Relaxed structures: Pnma Pd3B(010) on P63/mmc Ru(10-11)

2 cells of Pd3B(010) on 4 of Ru(10-11), with [100] along [1-210]; the film is strained by +0.3% and −1.4% in the plane and +0.8% along its normal. The learned potential PET-MAD placed the film on the substrate, for up to three pairs of terminations. DFT then relaxed up to 6 Å on each side of the interface, with the rest of the substrate held and the rest of the film rigid, and the same atoms of each slab alone.

The interface (16 B, 48 Pd and 48 Ru atoms), relaxed in r2SCAN+rVV10:
112
Lattice="-5.3983 0 0 0 -9.7305 0 0 0 40.32" pbc="T T F"
Ru -2.7 -5.038 7.074
Ru -0.001 -5.038 7.074
Ru -4.05 -0.173 7.074
Ru -1.351 -0.173 7.074
Ru -4.049 -7.259 7.359
Ru -1.35 -7.259 7.359
Ru -2.699 -2.393 7.359
Ru 0 -2.393 7.359
Ru -2.701 -8.813 9.03
Ru -0.002 -8.813 9.03
Ru -4.051 -3.947 9.03
Ru -1.352 -3.947 9.03
Ru -2.7 -6.187 9.335
Ru 0 -6.187 9.335
Ru -4.049 -1.321 9.335
Ru -1.35 -1.321 9.335
Ru -4.049 -7.674 11.084
Ru -1.35 -7.674 11.084
Ru -2.7 -2.808 11.084
Ru -0.001 -2.808 11.084
Ru -4.049 -5.054 11.421
Ru -1.35 -5.054 11.421
Ru -2.7 -0.189 11.421
Ru 0 -0.189 11.421
Ru -2.703 -6.544 13.112
Ru -0.003 -6.544 13.114
Ru -4.053 -1.678 13.116
Ru -1.352 -1.679 13.117
Ru -4.056 -8.789 13.46
Ru -1.357 -8.785 13.457
Ru -2.702 -3.917 13.461
Ru -0.002 -3.916 13.458
Ru -4.051 -5.396 15.171
Ru -1.347 -5.394 15.166
Ru -2.715 -0.545 15.18
Ru -0.012 -0.53 15.17
Ru -2.706 -7.638 15.519
Ru -0.007 -7.629 15.522
Ru -4.064 -2.772 15.534
Ru -1.352 -2.77 15.535
Ru -4.056 -9.172 17.174
Ru -1.388 -9.158 17.177
Ru -5.391 -4.285 17.198
Ru -2.693 -4.307 17.169
Ru -4.088 -6.513 17.482
Ru -1.38 -6.501 17.471
Ru -5.388 -1.621 17.489
Ru -2.695 -1.647 17.539
Pd -0.135 -8.08 19.238
Pd -2.843 -8.021 19.254
Pd -3.898 -3.289 19.28
Pd -1.196 -3.154 19.293
Pd -1.666 -0.583 19.925
Pd -1.821 -5.577 20.012
Pd -4.373 -0.778 19.951
Pd -4.505 -5.758 20.055
B -0.448 -1.968 20.895
B -3.138 -9.211 20.965
B -0.546 -6.903 20.966
B -3.228 -4.35 20.953
Pd -2.255 -2.738 21.805
Pd -4.865 -8.418 21.884
Pd -2.191 -7.654 21.934
Pd -4.967 -3.556 21.852
Pd -0.261 -5.968 22.923
Pd -2.96 -5.2 22.911
Pd -0.275 -1.099 22.894
Pd -2.966 -0.378 22.921
B -4.495 -9.571 24.312
Pd -0.996 -8.477 24.31
Pd -3.7 -7.573 24.311
B -1.804 -6.503 24.311
B -4.495 -4.705 24.312
Pd -0.996 -3.612 24.31
Pd -3.7 -2.708 24.311
B -1.804 -1.637 24.311
Pd -0.249 -5.941 25.68
Pd -2.942 -5.216 25.68
Pd -0.249 -1.076 25.68
Pd -2.942 -0.351 25.68
Pd -4.895 -8.375 26.775
Pd -2.19 -7.649 26.773
Pd -4.895 -3.51 26.775
Pd -2.19 -2.784 26.773
B -3.34 -8.888 28.143
B -0.636 -7.087 28.144
Pd -4.139 -6.019 28.144
Pd -1.444 -5.112 28.143
B -3.34 -4.022 28.143
B -0.636 -2.222 28.144
Pd -4.139 -1.154 28.144
Pd -1.444 -0.247 28.143
Pd -4.893 -8.355 29.515
Pd -2.193 -7.633 29.513
Pd -4.893 -3.49 29.515
Pd -2.193 -2.768 29.513
Pd -0.251 -5.922 30.557
Pd -2.95 -5.202 30.558
Pd -0.251 -1.056 30.557
Pd -2.95 -0.337 30.558
B -4.517 -9.538 31.937
B -1.819 -6.453 31.935
B -4.517 -4.673 31.937
B -1.819 -1.587 31.935
Pd -0.995 -8.42 31.994
Pd -3.696 -7.57 31.993
Pd -0.995 -3.554 31.994
Pd -3.696 -2.704 31.993
Pd -0.217 -5.95 33.244
Pd -2.916 -5.178 33.245
Pd -0.217 -1.085 33.244
Pd -2.916 -0.312 33.245

The strained slab of Pnma Pd3B(010) alone (16 B and 48 Pd atoms), relaxed in r2SCAN+rVV10:
64
Lattice="-5.3983 0 0 0 -9.7305 0 0 0 28" pbc="T T F"
Pd -4.898 -8.412 6.972
Pd -2.199 -7.645 6.972
Pd -4.898 -3.546 6.972
Pd -2.199 -2.78 6.972
B -3.306 -8.929 8.28
B -0.608 -7.127 8.279
Pd -4.127 -6.032 8.252
Pd -1.428 -5.159 8.251
B -3.307 -4.064 8.28
B -0.608 -2.262 8.279
Pd -4.127 -1.167 8.252
Pd -1.428 -0.294 8.251
Pd -4.883 -8.396 9.655
Pd -2.184 -7.657 9.655
Pd -4.883 -3.531 9.655
Pd -2.184 -2.792 9.655
Pd -0.224 -5.965 10.725
Pd -2.921 -5.222 10.724
Pd -0.224 -1.1 10.725
Pd -2.921 -0.356 10.724
B -4.493 -9.568 12.085
Pd -0.994 -8.475 12.083
Pd -3.699 -7.57 12.084
B -1.802 -6.5 12.084
B -4.493 -4.702 12.085
Pd -0.994 -3.609 12.083
Pd -3.699 -2.705 12.084
B -1.802 -1.634 12.084
Pd -0.248 -5.938 13.453
Pd -2.94 -5.214 13.453
Pd -0.248 -1.073 13.453
Pd -2.94 -0.348 13.453
Pd -4.894 -8.372 14.549
Pd -2.188 -7.646 14.546
Pd -4.894 -3.507 14.549
Pd -2.188 -2.781 14.546
B -3.338 -8.885 15.916
B -0.634 -7.084 15.917
Pd -4.138 -6.016 15.917
Pd -1.442 -5.11 15.916
B -3.338 -4.019 15.916
B -0.634 -2.219 15.917
Pd -4.138 -1.151 15.917
Pd -1.442 -0.244 15.916
Pd -4.891 -8.352 17.288
Pd -2.191 -7.631 17.286
Pd -4.891 -3.487 17.288
Pd -2.191 -2.765 17.286
Pd -0.249 -5.919 18.33
Pd -2.949 -5.199 18.331
Pd -0.249 -1.054 18.33
Pd -2.949 -0.334 18.331
B -4.516 -9.535 19.71
B -1.818 -6.45 19.709
B -4.516 -4.67 19.71
B -1.818 -1.585 19.709
Pd -0.993 -8.417 19.768
Pd -3.694 -7.567 19.767
Pd -0.993 -3.552 19.768
Pd -3.694 -2.702 19.767
Pd -0.215 -5.947 21.017
Pd -2.915 -5.175 21.018
Pd -0.215 -1.082 21.017
Pd -2.915 -0.309 21.018
